Relaxed structures from a DFT study of the reaction C (adatom) + Si (top layer) → C (top layer) + Si (adatom) (incorporation of an adatom) on clean Si(001)-2×1, strained by −3.0% in its plane

They can include metastable forms and reference structures, such as a clean host or a free molecule. Learned potentials proposed many of the starting structures, and made any amorphous part.

A slab (CH32Si112), relaxed in r2SCAN+rVV10 with the first 64 atoms held:
145
Lattice="14.9135 0 0 0 14.9135 0 0 0 22.5" pbc="T T F"
H 1.864 0.753 6
H 5.593 0.753 6
H 9.321 0.753 6
H 13.049 0.753 6
H 1.864 2.975 6
H 5.593 2.975 6
H 9.321 2.975 6
H 13.049 2.975 6
H 1.864 4.482 6
H 5.593 4.482 6
H 9.321 4.482 6
H 13.049 4.482 6
H 1.864 6.704 6
H 5.593 6.704 6
H 9.321 6.704 6
H 13.049 6.704 6
H 1.864 8.21 6
H 5.593 8.21 6
H 9.321 8.21 6
H 13.049 8.21 6
H 1.864 10.432 6
H 5.593 10.432 6
H 9.321 10.432 6
H 13.049 10.432 6
H 1.864 11.938 6
H 5.593 11.938 6
H 9.321 11.938 6
H 13.049 11.938 6
H 1.864 14.16 6
H 5.593 14.16 6
H 9.321 14.16 6
H 13.049 14.16 6
Si 1.864 1.864 6.993
Si 5.593 1.864 6.993
Si 9.321 1.864 6.993
Si 13.049 1.864 6.993
Si 1.864 5.593 6.993
Si 5.593 5.593 6.993
Si 9.321 5.593 6.993
Si 13.049 5.593 6.993
Si 1.864 9.321 6.993
Si 5.593 9.321 6.993
Si 9.321 9.321 6.993
Si 13.049 9.321 6.993
Si 1.864 13.049 6.993
Si 5.593 13.049 6.993
Si 9.321 13.049 6.993
Si 13.049 13.049 6.993
Si 0 1.864 8.38
Si 3.728 1.864 8.38
Si 7.457 1.864 8.38
Si 11.185 1.864 8.38
Si 0 5.593 8.38
Si 3.728 5.593 8.38
Si 7.457 5.593 8.38
Si 11.185 5.593 8.38
Si 0 9.321 8.38
Si 3.728 9.321 8.38
Si 7.457 9.321 8.38
Si 11.185 9.321 8.38
Si 0 13.049 8.38
Si 3.728 13.049 8.38
Si 7.457 13.049 8.38
Si 11.185 13.049 8.38
Si 0.011 11.194 9.747
Si 3.76 0.002 9.763
Si 14.857 -0.001 9.772
Si 3.793 3.733 9.777
Si 7.433 3.728 9.765
Si 11.257 3.729 9.768
Si 14.875 3.736 9.783
Si 14.843 7.448 9.756
Si 3.71 7.453 9.755
Si 7.381 7.456 9.764
Si 11.166 7.461 9.781
Si 3.804 11.18 9.773
Si 7.445 11.187 9.765
Si 11.26 11.186 9.755
Si 7.424 14.907 9.785
Si 11.214 14.91 9.77
Si 9.349 3.699 11.042
Si 9.362 11.198 11.047
Si 1.854 0.006 11.057
Si 1.881 3.736 11.063
Si 9.251 7.442 11.101
Si 1.814 7.456 11.071
Si 1.899 11.187 11.066
Si 9.33 14.892 11.102
Si 5.578 0.006 11.242
Si 5.526 7.433 11.209
Si 13.015 7.435 11.218
Si 13.109 11.22 11.197
Si 13.025 0.012 11.255
Si 5.628 3.738 11.263
Si 13.057 3.768 11.288
Si 5.637 11.164 11.257
Si 1.871 1.869 12.421
Si 9.345 1.858 12.428
Si 9.324 5.532 12.421
Si 1.837 5.593 12.441
Si 1.834 9.325 12.431
Si 9.253 9.363 12.421
Si 1.883 13.057 12.42
Si 9.377 13.011 12.466
Si 13.109 9.339 12.557
Si 5.608 1.868 12.683
Si 13.048 1.878 12.686
Si 5.589 5.616 12.691
Si 12.972 5.641 12.75
Si 5.546 9.263 12.658
Si 5.587 13.046 12.657
Si 13.077 13.046 12.675
Si 11.154 9.3 13.774
Si 7.546 13.093 13.934
Si 0.097 1.754 13.969
Si 7.58 1.823 13.959
Si 3.648 1.983 13.972
Si 11.101 2.008 13.993
Si 3.627 5.476 13.982
Si 0.052 5.724 13.996
Si 7.553 5.836 13.982
Si 7.464 8.979 13.977
Si 0.051 9.209 13.988
Si 3.61 9.419 13.97
Si 3.65 12.924 13.979
Si 11.164 12.906 14.037
Si 0.113 13.179 13.968
Si 10.982 5.602 14.064
Si 0.979 3.744 14.723
Si 2.701 7.445 14.725
C 8.128 7.436 14.654
Si 8.223 11.013 14.729
Si 0.983 11.183 14.711
Si 2.75 14.912 14.716
Si 10.236 14.912 14.742
Si 8.432 3.848 14.817
Si 9.928 7.525 15.031
Si 10.48 11.018 15.297
Si 8.019 14.9 15.439
Si 0.546 0.009 15.511
Si 3.186 3.725 15.51
Si 10.656 3.766 15.535
Si 0.501 7.468 15.527
Si 3.189 11.171 15.507
Si 11.418 8.978 16.116

A slab (CH32Si112), relaxed in r2SCAN+rVV10 with the first 64 atoms held:
145
Lattice="14.9135 0 0 0 14.9135 0 0 0 22.5" pbc="T T F"
H 1.864 0.753 6
H 5.593 0.753 6
H 9.321 0.753 6
H 13.049 0.753 6
H 1.864 2.975 6
H 5.593 2.975 6
H 9.321 2.975 6
H 13.049 2.975 6
H 1.864 4.482 6
H 5.593 4.482 6
H 9.321 4.482 6
H 13.049 4.482 6
H 1.864 6.704 6
H 5.593 6.704 6
H 9.321 6.704 6
H 13.049 6.704 6
H 1.864 8.21 6
H 5.593 8.21 6
H 9.321 8.21 6
H 13.049 8.21 6
H 1.864 10.432 6
H 5.593 10.432 6
H 9.321 10.432 6
H 13.049 10.432 6
H 1.864 11.938 6
H 5.593 11.938 6
H 9.321 11.938 6
H 13.049 11.938 6
H 1.864 14.16 6
H 5.593 14.16 6
H 9.321 14.16 6
H 13.049 14.16 6
Si 1.864 1.864 6.993
Si 5.593 1.864 6.993
Si 9.321 1.864 6.993
Si 13.049 1.864 6.993
Si 1.864 5.593 6.993
Si 5.593 5.593 6.993
Si 9.321 5.593 6.993
Si 13.049 5.593 6.993
Si 1.864 9.321 6.993
Si 5.593 9.321 6.993
Si 9.321 9.321 6.993
Si 13.049 9.321 6.993
Si 1.864 13.049 6.993
Si 5.593 13.049 6.993
Si 9.321 13.049 6.993
Si 13.049 13.049 6.993
Si 0 1.864 8.38
Si 3.728 1.864 8.38
Si 7.457 1.864 8.38
Si 11.185 1.864 8.38
Si 0 5.593 8.38
Si 3.728 5.593 8.38
Si 7.457 5.593 8.38
Si 11.185 5.593 8.38
Si 0 9.321 8.38
Si 3.728 9.321 8.38
Si 7.457 9.321 8.38
Si 11.185 9.321 8.38
Si 0 13.049 8.38
Si 3.728 13.049 8.38
Si 7.457 13.049 8.38
Si 11.185 13.049 8.38
Si 14.886 11.197 9.748
Si 3.784 0.003 9.763
Si 14.881 -0.001 9.775
Si 3.761 3.73 9.779
Si 7.402 3.728 9.777
Si 11.214 3.725 9.763
Si 14.843 3.732 9.78
Si 14.889 7.449 9.753
Si 3.753 7.452 9.752
Si 7.415 7.457 9.76
Si 11.205 7.47 9.779
Si 3.77 11.177 9.772
Si 7.415 11.185 9.771
Si 11.222 11.187 9.753
Si 7.455 14.908 9.778
Si 11.241 14.912 9.779
Si 1.883 0.003 11.061
Si 1.842 3.727 11.063
Si 9.315 3.707 11.061
Si 1.866 7.452 11.068
Si 9.293 7.483 11.088
Si 1.86 11.184 11.062
Si 9.325 11.212 11.058
Si 9.355 14.904 11.108
Si 5.618 0.007 11.23
Si 5.573 7.416 11.207
Si 13.069 7.443 11.208
Si 13.06 11.233 11.195
Si 13.063 0.002 11.271
Si 5.582 3.735 11.275
Si 13.007 3.751 11.273
Si 5.593 11.148 11.26
Si 1.861 1.863 12.429
Si 1.847 5.587 12.431
Si 9.288 5.58 12.387
Si 1.839 9.321 12.425
Si 9.252 9.384 12.45
Si 1.872 13.05 12.42
Si 9.323 1.864 12.462
Si 13.119 9.346 12.544
Si 9.408 13.025 12.471
Si 5.555 13.043 12.633
Si 5.6 1.854 12.688
Si 13.036 1.876 12.696
Si 5.612 5.61 12.707
Si 13.008 5.633 12.708
Si 5.543 9.243 12.661
Si 13.044 13.042 12.705
Si 11.173 9.302 13.767
Si 7.514 12.955 13.891
Si 3.639 1.747 13.978
Si 11.092 1.752 14.018
Si 0.084 1.986 13.983
Si 7.542 1.985 14.013
Si 0.065 5.477 13.976
Si 3.631 5.718 13.976
Si 7.61 5.713 13.973
Si 11.023 5.715 13.995
Si 7.445 8.91 14
Si 3.606 9.18 13.978
Si 0.06 9.445 13.972
Si 0.101 12.933 13.968
Si 3.638 13.169 13.98
Si 11.121 13.021 14.078
C 8.118 7.371 14.642
Si 0.993 0.004 14.722
Si 2.737 3.733 14.721
Si 0.953 7.462 14.722
Si 8.275 10.927 14.735
Si 2.736 11.18 14.711
Si 10.144 3.728 14.765
Si 8.492 14.891 14.758
Si 9.902 7.538 15.038
Si 10.541 11.037 15.252
Si 3.197 0.003 15.517
Si 0.532 3.735 15.514
Si 7.943 3.84 15.451
Si 3.153 7.45 15.525
Si 0.531 11.187 15.506
Si 10.685 14.868 15.507
Si 11.42 8.969 16.104

A slab (CH32Si112), relaxed in r2SCAN+rVV10 with the first 64 atoms held:
145
Lattice="14.9135 0 0 0 14.9135 0 0 0 22.5" pbc="T T F"
H 1.864 0.753 6
H 5.593 0.753 6
H 9.321 0.753 6
H 13.049 0.753 6
H 1.864 2.975 6
H 5.593 2.975 6
H 9.321 2.975 6
H 13.049 2.975 6
H 1.864 4.482 6
H 5.593 4.482 6
H 9.321 4.482 6
H 13.049 4.482 6
H 1.864 6.704 6
H 5.593 6.704 6
H 9.321 6.704 6
H 13.049 6.704 6
H 1.864 8.21 6
H 5.593 8.21 6
H 9.321 8.21 6
H 13.049 8.21 6
H 1.864 10.432 6
H 5.593 10.432 6
H 9.321 10.432 6
H 13.049 10.432 6
H 1.864 11.938 6
H 5.593 11.938 6
H 9.321 11.938 6
H 13.049 11.938 6
H 1.864 14.16 6
H 5.593 14.16 6
H 9.321 14.16 6
H 13.049 14.16 6
Si 1.864 1.864 6.993
Si 5.593 1.864 6.993
Si 9.321 1.864 6.993
Si 13.049 1.864 6.993
Si 1.864 5.593 6.993
Si 5.593 5.593 6.993
Si 9.321 5.593 6.993
Si 13.049 5.593 6.993
Si 1.864 9.321 6.993
Si 5.593 9.321 6.993
Si 9.321 9.321 6.993
Si 13.049 9.321 6.993
Si 1.864 13.049 6.993
Si 5.593 13.049 6.993
Si 9.321 13.049 6.993
Si 13.049 13.049 6.993
Si 0 1.864 8.38
Si 3.728 1.864 8.38
Si 7.457 1.864 8.38
Si 11.185 1.864 8.38
Si 0 5.593 8.38
Si 3.728 5.593 8.38
Si 7.457 5.593 8.38
Si 11.185 5.593 8.38
Si 0 9.321 8.38
Si 3.728 9.321 8.38
Si 7.457 9.321 8.38
Si 11.185 9.321 8.38
Si 0 13.049 8.38
Si 3.728 13.049 8.38
Si 7.457 13.049 8.38
Si 11.185 13.049 8.38
Si 7.421 3.724 9.75
Si 7.435 11.192 9.748
Si 11.256 11.196 9.744
Si 7.411 0.001 9.774
Si 3.783 3.741 9.791
Si 11.266 3.726 9.76
Si 14.894 3.737 9.778
Si 11.166 7.446 9.751
Si 3.729 7.453 9.761
Si 7.395 7.455 9.761
Si 14.849 7.457 9.769
Si 3.804 11.181 9.778
Si 14.905 11.181 9.773
Si 3.745 14.912 9.782
Si 11.222 14.908 9.782
Si 14.862 14.911 9.782
Si 9.341 3.676 11.002
Si 9.35 11.238 11.009
Si 1.875 3.756 11.103
Si 1.835 7.479 11.08
Si 9.28 7.458 11.08
Si 1.902 11.211 11.076
Si 1.84 14.899 11.102
Si 9.313 14.91 11.08
Si 5.58 0.006 11.249
Si 12.984 7.417 11.2
Si 5.556 7.457 11.217
Si 13.064 11.204 11.225
Si 5.633 3.741 11.263
Si 13.079 3.722 11.267
Si 5.65 11.187 11.253
Si 13.041 14.881 11.279
Si 1.859 1.874 12.442
Si 9.333 1.867 12.422
Si 9.318 5.516 12.356
Si 1.948 9.343 12.437
Si 9.351 9.396 12.361
Si 9.342 13.046 12.434
Si 1.825 5.643 12.484
Si 1.844 13.037 12.488
Si 12.96 9.294 12.565
Si 5.599 1.875 12.685
Si 13.05 1.85 12.691
Si 5.626 5.628 12.683
Si 12.999 5.599 12.697
Si 5.663 9.295 12.658
Si 13.092 13.012 12.738
Si 5.607 13.054 12.676
Si 0.026 9.293 13.749
Si 0.085 1.714 14
Si 7.567 1.826 13.967
Si 3.638 1.982 13.979
Si 11.093 1.985 13.981
Si 11.024 5.426 13.973
Si 3.666 5.483 13.976
Si 0.016 5.697 14.04
Si 7.6 5.847 13.972
Si 7.621 9.082 13.954
Si 3.742 9.518 13.968
Si 11.075 9.457 13.971
Si 3.663 12.932 13.979
Si 11.11 12.896 13.992
Si 7.567 13.096 13.969
Si 0.132 12.999 14.087
C 8.281 7.463 14.554
Si 10.078 7.452 14.584
Si 2.918 7.521 14.683
Si 2.751 14.904 14.735
Si 10.218 14.895 14.709
Si 0.965 3.706 14.759
Si 8.453 3.837 14.791
Si 8.463 11.087 14.786
Si 0.918 11.049 15.205
Si 0.663 7.585 15.311
Si 8.013 0.003 15.46
Si 3.182 3.738 15.502
Si 3.293 11.202 15.542
Si 0.554 14.864 15.508
Si 10.672 3.714 15.561
Si 10.689 11.164 15.558
Si 14.33 9.47 16.06

A slab (CH32Si112), relaxed in r2SCAN+rVV10 with the first 64 atoms held:
145
Lattice="14.9135 0 0 0 14.9135 0 0 0 22.5" pbc="T T F"
H 1.864 0.753 6
H 5.593 0.753 6
H 9.321 0.753 6
H 13.049 0.753 6
H 1.864 2.975 6
H 5.593 2.975 6
H 9.321 2.975 6
H 13.049 2.975 6
H 1.864 4.482 6
H 5.593 4.482 6
H 9.321 4.482 6
H 13.049 4.482 6
H 1.864 6.704 6
H 5.593 6.704 6
H 9.321 6.704 6
H 13.049 6.704 6
H 1.864 8.21 6
H 5.593 8.21 6
H 9.321 8.21 6
H 13.049 8.21 6
H 1.864 10.432 6
H 5.593 10.432 6
H 9.321 10.432 6
H 13.049 10.432 6
H 1.864 11.938 6
H 5.593 11.938 6
H 9.321 11.938 6
H 13.049 11.938 6
H 1.864 14.16 6
H 5.593 14.16 6
H 9.321 14.16 6
H 13.049 14.16 6
Si 1.864 1.864 6.993
Si 5.593 1.864 6.993
Si 9.321 1.864 6.993
Si 13.049 1.864 6.993
Si 1.864 5.593 6.993
Si 5.593 5.593 6.993
Si 9.321 5.593 6.993
Si 13.049 5.593 6.993
Si 1.864 9.321 6.993
Si 5.593 9.321 6.993
Si 9.321 9.321 6.993
Si 13.049 9.321 6.993
Si 1.864 13.049 6.993
Si 5.593 13.049 6.993
Si 9.321 13.049 6.993
Si 13.049 13.049 6.993
Si 0 1.864 8.38
Si 3.728 1.864 8.38
Si 7.457 1.864 8.38
Si 11.185 1.864 8.38
Si 0 5.593 8.38
Si 3.728 5.593 8.38
Si 7.457 5.593 8.38
Si 11.185 5.593 8.38
Si 0 9.321 8.38
Si 3.728 9.321 8.38
Si 7.457 9.321 8.38
Si 11.185 9.321 8.38
Si 0 13.049 8.38
Si 3.728 13.049 8.38
Si 7.457 13.049 8.38
Si 11.185 13.049 8.38
Si 14.91 0.011 9.75
Si 3.789 0.001 9.767
Si 7.444 0.004 9.774
Si 11.225 -0.001 9.776
Si 3.768 3.735 9.772
Si 7.405 3.717 9.776
Si 11.214 3.718 9.764
Si 14.858 3.727 9.772
Si 3.773 7.455 9.758
Si 7.438 7.461 9.77
Si 11.236 7.46 9.766
Si 14.879 7.463 9.781
Si 3.754 11.176 9.772
Si 7.387 11.186 9.768
Si 11.203 11.193 9.761
Si 14.868 11.174 9.756
Si 1.887 -0.001 11.065
Si 1.855 3.734 11.058
Si 9.316 3.668 11.068
Si 1.88 7.462 11.069
Si 9.349 7.492 11.071
Si 1.843 11.182 11.066
Si 9.293 11.218 11.053
Si 9.334 14.903 11.109
Si 13.088 0.036 11.2
Si 5.596 7.451 11.224
Si 13.037 11.155 11.212
Si 5.62 14.909 11.242
Si 13.023 3.73 11.254
Si 5.584 3.756 11.269
Si 13.048 7.486 11.265
Si 5.567 11.141 11.261
Si 9.289 5.567 12.342
Si 1.872 1.87 12.418
Si 1.87 5.592 12.427
Si 1.856 9.325 12.439
Si 9.3 9.381 12.418
Si 1.829 13.049 12.427
Si 9.345 1.831 12.512
Si 9.214 13.045 12.476
Si 13.108 13.059 12.547
Si 5.542 13.028 12.646
Si 5.578 1.871 12.664
Si 13.062 1.862 12.691
Si 5.631 5.63 12.707
Si 13.065 5.607 12.67
Si 5.622 9.265 12.704
Si 13.004 9.342 12.73
Si 11.147 13.033 13.765
Si 11.067 5.581 13.894
Si 3.636 1.739 13.979
Si 0.106 1.991 13.972
Si 7.504 2.013 13.999
Si 0.097 5.477 13.978
Si 3.652 5.713 13.978
Si 7.64 5.763 13.96
Si 7.606 9.141 13.986
Si 3.648 9.188 13.982
Si 0.072 9.452 13.986
Si 11.024 9.488 14.044
Si 7.419 12.782 14.013
Si 0.045 12.933 13.982
Si 3.607 13.15 13.96
Si 11.153 1.729 14.08
C 8.238 7.45 14.516
Si 2.748 3.73 14.72
Si 0.979 7.469 14.724
Si 10.011 7.493 14.685
Si 2.725 11.163 14.716
Si 8.198 14.834 14.723
Si 0.975 14.906 14.711
Si 10.125 3.676 14.781
Si 10.168 11.326 15.249
Si 10.472 14.75 15.299
Si 7.926 3.873 15.448
Si 0.542 3.732 15.519
Si 3.176 7.45 15.515
Si 7.82 10.985 15.502
Si 0.516 11.195 15.519
Si 3.18 14.895 15.505
Si 11.706 12.884 16.08

A slab (CH32Si112), relaxed in r2SCAN+rVV10 with the first 64 atoms held:
145
Lattice="14.9135 0 0 0 14.9135 0 0 0 22.5" pbc="T T F"
H 1.864 0.753 6
H 5.593 0.753 6
H 9.321 0.753 6
H 13.049 0.753 6
H 1.864 2.975 6
H 5.593 2.975 6
H 9.321 2.975 6
H 13.049 2.975 6
H 1.864 4.482 6
H 5.593 4.482 6
H 9.321 4.482 6
H 13.049 4.482 6
H 1.864 6.704 6
H 5.593 6.704 6
H 9.321 6.704 6
H 13.049 6.704 6
H 1.864 8.21 6
H 5.593 8.21 6
H 9.321 8.21 6
H 13.049 8.21 6
H 1.864 10.432 6
H 5.593 10.432 6
H 9.321 10.432 6
H 13.049 10.432 6
H 1.864 11.938 6
H 5.593 11.938 6
H 9.321 11.938 6
H 13.049 11.938 6
H 1.864 14.16 6
H 5.593 14.16 6
H 9.321 14.16 6
H 13.049 14.16 6
Si 1.864 1.864 6.993
Si 5.593 1.864 6.993
Si 9.321 1.864 6.993
Si 13.049 1.864 6.993
Si 1.864 5.593 6.993
Si 5.593 5.593 6.993
Si 9.321 5.593 6.993
Si 13.049 5.593 6.993
Si 1.864 9.321 6.993
Si 5.593 9.321 6.993
Si 9.321 9.321 6.993
Si 13.049 9.321 6.993
Si 1.864 13.049 6.993
Si 5.593 13.049 6.993
Si 9.321 13.049 6.993
Si 13.049 13.049 6.993
Si 0 1.864 8.38
Si 3.728 1.864 8.38
Si 7.457 1.864 8.38
Si 11.185 1.864 8.38
Si 0 5.593 8.38
Si 3.728 5.593 8.38
Si 7.457 5.593 8.38
Si 11.185 5.593 8.38
Si 0 9.321 8.38
Si 3.728 9.321 8.38
Si 7.457 9.321 8.38
Si 11.185 9.321 8.38
Si 0 13.049 8.38
Si 3.728 13.049 8.38
Si 7.457 13.049 8.38
Si 11.185 13.049 8.38
Si 3.734 0.01 9.749
Si 7.413 0 9.769
Si 11.205 0.002 9.769
Si 14.857 0.002 9.766
Si 3.801 3.735 9.782
Si 7.426 3.721 9.767
Si 11.243 3.72 9.776
Si 14.89 3.733 9.767
Si 3.747 7.462 9.772
Si 7.4 7.459 9.775
Si 11.185 7.454 9.777
Si 14.845 7.455 9.772
Si 3.787 11.172 9.762
Si 7.434 11.19 9.757
Si 11.268 11.187 9.759
Si 14.907 11.18 9.765
Si 9.355 11.194 11.023
Si 1.844 0 11.065
Si 1.885 3.736 11.06
Si 9.329 3.653 11.062
Si 1.836 7.463 11.065
Si 9.285 7.454 11.1
Si 1.896 11.184 11.069
Si 9.308 14.887 11.089
Si 5.555 0.044 11.198
Si 13.027 0.001 11.239
Si 13.01 7.452 11.249
Si 5.616 11.146 11.229
Si 13.095 11.16 11.244
Si 13.076 3.743 11.256
Si 5.637 3.768 11.281
Si 5.568 7.494 11.253
Si 1.858 1.871 12.419
Si 9.309 5.516 12.395
Si 1.859 5.597 12.427
Si 1.872 9.323 12.439
Si 9.312 9.375 12.406
Si 9.41 13.018 12.434
Si 1.897 13.051 12.43
Si 9.294 1.806 12.482
Si 5.532 13.064 12.542
Si 13.101 13.037 12.643
Si 5.577 1.879 12.677
Si 13.061 1.87 12.669
Si 13.021 5.603 12.705
Si 5.614 5.66 12.712
Si 5.655 9.322 12.744
Si 13.036 9.301 12.694
Si 7.495 13.011 13.75
Si 0.094 1.741 13.98
Si 7.502 1.837 14.024
Si 3.627 2.002 13.971
Si 11.117 1.998 13.985
Si 3.636 5.502 13.976
Si 11.035 5.456 13.987
Si 0.08 5.711 13.983
Si 7.584 5.914 14.011
Si 0.085 9.198 13.986
Si 7.655 9.216 14.047
Si 3.66 9.45 13.986
Si 11.063 9.469 13.969
Si 11.19 12.839 13.967
Si 3.686 12.944 13.979
Si 0.118 13.156 13.964
C 8.273 7.527 14.59
Si 10.071 7.479 14.61
Si 2.76 0.004 14.712
Si 0.989 3.73 14.722
Si 2.731 7.481 14.732
Si 1.01 11.173 14.718
Si 10.384 14.854 14.658
Si 8.416 3.879 14.82
Si 8.362 11.233 15.242
Si 8.119 14.785 15.27
Si 3.195 3.747 15.511
Si 10.643 3.726 15.545
Si 0.53 7.455 15.521
Si 3.22 11.202 15.511
Si 0.554 14.9 15.507
Si 10.744 11.17 15.563
Si 6.887 12.883 16.071

A slab (CH32Si112), relaxed in r2SCAN+rVV10 with the first 64 atoms held:
145
Lattice="14.9135 0 0 0 14.9135 0 0 0 22.5" pbc="T T F"
H 1.864 0.753 6
H 5.593 0.753 6
H 9.321 0.753 6
H 13.049 0.753 6
H 1.864 2.975 6
H 5.593 2.975 6
H 9.321 2.975 6
H 13.049 2.975 6
H 1.864 4.482 6
H 5.593 4.482 6
H 9.321 4.482 6
H 13.049 4.482 6
H 1.864 6.704 6
H 5.593 6.704 6
H 9.321 6.704 6
H 13.049 6.704 6
H 1.864 8.21 6
H 5.593 8.21 6
H 9.321 8.21 6
H 13.049 8.21 6
H 1.864 10.432 6
H 5.593 10.432 6
H 9.321 10.432 6
H 13.049 10.432 6
H 1.864 11.938 6
H 5.593 11.938 6
H 9.321 11.938 6
H 13.049 11.938 6
H 1.864 14.16 6
H 5.593 14.16 6
H 9.321 14.16 6
H 13.049 14.16 6
Si 1.864 1.864 6.993
Si 5.593 1.864 6.993
Si 9.321 1.864 6.993
Si 13.049 1.864 6.993
Si 1.864 5.593 6.993
Si 5.593 5.593 6.993
Si 9.321 5.593 6.993
Si 13.049 5.593 6.993
Si 1.864 9.321 6.993
Si 5.593 9.321 6.993
Si 9.321 9.321 6.993
Si 13.049 9.321 6.993
Si 1.864 13.049 6.993
Si 5.593 13.049 6.993
Si 9.321 13.049 6.993
Si 13.049 13.049 6.993
Si 0 1.864 8.38
Si 3.728 1.864 8.38
Si 7.457 1.864 8.38
Si 11.185 1.864 8.38
Si 0 5.593 8.38
Si 3.728 5.593 8.38
Si 7.457 5.593 8.38
Si 11.185 5.593 8.38
Si 0 9.321 8.38
Si 3.728 9.321 8.38
Si 7.457 9.321 8.38
Si 11.185 9.321 8.38
Si 0 13.049 8.38
Si 3.728 13.049 8.38
Si 7.457 13.049 8.38
Si 11.185 13.049 8.38
Si 7.445 7.467 9.735
Si 3.786 0.002 9.783
Si 7.43 0.006 9.789
Si 11.233 -0.001 9.781
Si 14.899 0.002 9.787
Si 3.755 3.735 9.78
Si 7.398 3.716 9.75
Si 11.203 3.718 9.751
Si 14.854 3.726 9.771
Si 3.764 7.456 9.755
Si 11.235 7.458 9.751
Si 14.893 7.46 9.767
Si 3.767 11.175 9.784
Si 7.391 11.189 9.766
Si 11.218 11.192 9.753
Si 14.877 11.18 9.784
Si 9.298 3.676 11.034
Si 9.338 7.458 11.036
Si 9.309 11.238 11.029
Si 1.893 0.014 11.103
Si 9.337 0.008 11.101
Si 1.838 3.703 11.075
Si 1.876 7.434 11.08
Si 1.867 11.16 11.101
Si 5.597 3.728 11.243
Si 13.008 3.699 11.231
Si 5.615 7.497 11.171
Si 13.058 7.453 11.224
Si 13.026 11.197 11.241
Si 5.609 0.033 11.283
Si 5.584 11.179 11.282
Si 13.064 14.906 11.26
Si 9.241 5.557 12.333
Si 9.279 9.361 12.334
Si 1.778 5.569 12.439
Si 1.874 13.039 12.444
Si 1.887 1.877 12.485
Si 9.301 1.871 12.478
Si 1.905 9.273 12.477
Si 9.31 13.05 12.459
Si 13.011 5.581 12.626
Si 5.691 5.656 12.571
Si 13.052 9.317 12.647
Si 5.551 1.906 12.738
Si 13.031 1.854 12.695
Si 5.65 9.283 12.696
Si 13.043 13.039 12.704
Si 5.595 13.06 12.692
Si 3.703 5.632 13.746
Si 11.031 5.529 13.867
Si 11.065 9.346 13.89
Si 11.088 1.735 14.032
Si 0.074 1.974 13.982
Si 7.51 2.054 14.027
Si 14.904 5.375 13.975
Si 7.592 5.769 13.967
Si 3.711 9.208 14.029
Si 7.636 9.164 13.964
Si 0.073 9.432 13.973
Si 0.098 12.923 13.987
Si 7.532 12.898 14.012
Si 3.648 13.198 14.003
Si 11.086 13.165 14.02
Si 3.599 1.917 14.085
C 8.209 7.461 14.505
Si 9.982 7.439 14.606
Si 0.987 0.002 14.739
Si 0.799 7.384 14.679
Si 8.406 0.023 14.764
Si 10.053 3.651 14.761
Si 2.772 11.201 14.758
Si 10.087 11.235 14.759
Si 2.816 3.867 15.2
Si 3.052 7.331 15.313
Si 3.183 0.051 15.508
Si 7.859 3.915 15.49
Si 7.897 11.033 15.478
Si 0.556 11.169 15.51
Si 10.617 14.905 15.534
Si 0.443 3.699 15.552
Si 4.312 5.448 16.056
